Relaxed structures from a DFT study of 4H-SiC (P63mc) with N on 6.25% of the Si sites (3.0×10²¹ cm⁻³); periodic array of neutral dopants, site beside 4 C (quasi-cubic), at the undoped r2SCAN lattice

They can include metastable forms, forms that only their symmetry keeps from distorting, and reference structures, such as a clean host or a free molecule. Many lattices were held, and may come from another functional.

A doped cell (16 C, 1 N and 15 Si atoms, net moment 1 μB), relaxed in r2SCAN on the undoped crystal's lattice:
32
Lattice="6.1556 0 0 -3.0778 5.3309 0 0 0 10.0772" pbc="T T T"
Si -1.533 2.669 0.031
Si 1.536 2.685 0.008
Si 0.016 5.319 0.008
N 2.841 5.194 0.137
C 2.989 5.28 1.698
C 1.502 2.637 1.889
C 4.583 2.646 1.894
C -0.043 5.313 1.889
Si -0.037 1.744 2.466
Si 3.042 1.756 2.521
Si -1.586 4.427 2.466
Si 1.483 4.41 2.5
C -0.016 1.758 4.389
C 3.062 1.768 4.412
C -1.563 4.438 4.389
C 1.542 4.444 4.388
Si 1.531 2.67 5.028
Si 4.595 2.653 5.046
Si -0.001 5.322 5.028
Si 3.076 5.33 5.044
C 0.051 0.029 6.935
C 1.55 2.703 6.913
C 0.038 5.322 6.913
C 4.606 2.659 6.982
Si 1.611 0.93 7.557
Si 4.668 0.855 7.605
Si 0.003 3.556 7.564
Si 3.075 3.614 7.605
C 1.842 1.064 9.353
C -0.014 3.546 9.46
C 4.763 0.738 9.572
C 3.02 3.756 9.572

A doped cell (16 C, 1 N and 15 Si atoms, net moment 0.9 μB), relaxed in r2SCAN on the undoped crystal's lattice:
32
Lattice="6.1556 0 0 -3.0778 5.3309 0 0 0 10.0772" pbc="T T T"
Si 0.053 0.031 0.009
Si -1.538 2.666 0.002
Si 1.553 2.732 0.046
Si 0.064 5.31 0.046
C 0.239 0.138 1.822
C 4.595 2.653 1.888
C 1.476 2.842 1.998
C 0.121 5.189 1.998
Si -0.016 1.796 2.527
Si -1.53 4.419 2.527
Si 3.087 1.782 2.562
N 1.306 4.308 2.64
C 1.439 4.385 4.224
C -0.049 1.753 4.41
C 3.051 1.761 4.435
C -1.584 4.412 4.41
Si 1.491 2.636 5.004
Si -0.049 5.304 5.004
Si 3.022 5.299 4.955
Si 4.588 2.649 5.055
C 1.528 2.678 6.902
C 4.606 2.659 6.938
C 0.005 5.315 6.902
C 3.059 5.32 6.889
Si 1.549 0.895 7.54
Si 4.616 0.878 7.556
Si -0.007 3.55 7.559
Si 3.068 3.558 7.556
C 1.606 0.927 9.482
C 4.65 0.887 9.457
C 0.006 3.557 9.454
C 3.093 3.583 9.457

A doped cell (Si15C16N), relaxed in r2SCAN on the undoped crystal's lattice:
{"group": "P3m1", "cell": {"a": 6.156, "c": 10.077}, "sites": [["C", "1a", 0, 0, 0.1704], ["C", "1a", 0, 0, 0.6881], ["C", "1b", "1/3", "2/3", 0.9389], ["C", "1c", "2/3", "1/3", 0.438], ["C", "3d", 0.0001, 0.5, 0.6885], ["C", "3d", 0.1655, 0.331, 0.4357], ["C", "3d", 0.3267, 0.1634, 0.9426], ["C", "3d", 0.5001, 0.0003, 0.1878], ["N", "1a", 0, 0, 0.0071], ["Si", "1a", 0, 0, 0.4999], ["Si", "1b", "1/3", "2/3", 0.7508], ["Si", "1c", "2/3", "1/3", 0.2501], ["Si", "3d", 0.0025, 0.5013, 0.0019], ["Si", "3d", 0.1663, 0.3326, 0.2457], ["Si", "3d", 0.3309, 0.1654, 0.7526], ["Si", "3d", 0.5001, 0.0002, 0.4995]]}

A doped cell (Si15C16N, net moment 0.9 μB), relaxed in r2SCAN on the undoped crystal's lattice:
{"group": "P3m1", "cell": {"a": 6.156, "c": 10.077}, "sites": [["C", "1a", 0, 0, 0.186], ["C", "1a", 0, 0, 0.6865], ["C", "1b", "1/3", "2/3", 0.9422], ["C", "1c", "2/3", "1/3", 0.4519], ["C", "3d", 0.0019, 0.5009, 0.6879], ["C", "3d", 0.1665, 0.333, 0.4376], ["C", "3d", 0.3329, 0.1664, 0.9363], ["C", "3d", 0.51, 0.02, 0.1859], ["N", "1c", "2/3", "1/3", 0.2308], ["Si", "1a", 0, 0, 0.4997], ["Si", "1a", 0, 0, 0.9983], ["Si", "1b", "1/3", "2/3", 0.7516], ["Si", "3d", 0.0002, 0.5001, 0.4992], ["Si", "3d", 0.1639, 0.3278, 0.2511], ["Si", "3d", 0.3335, 0.1667, 0.7486], ["Si", "3d", 0.502, 0.0039, 0.9986]]}
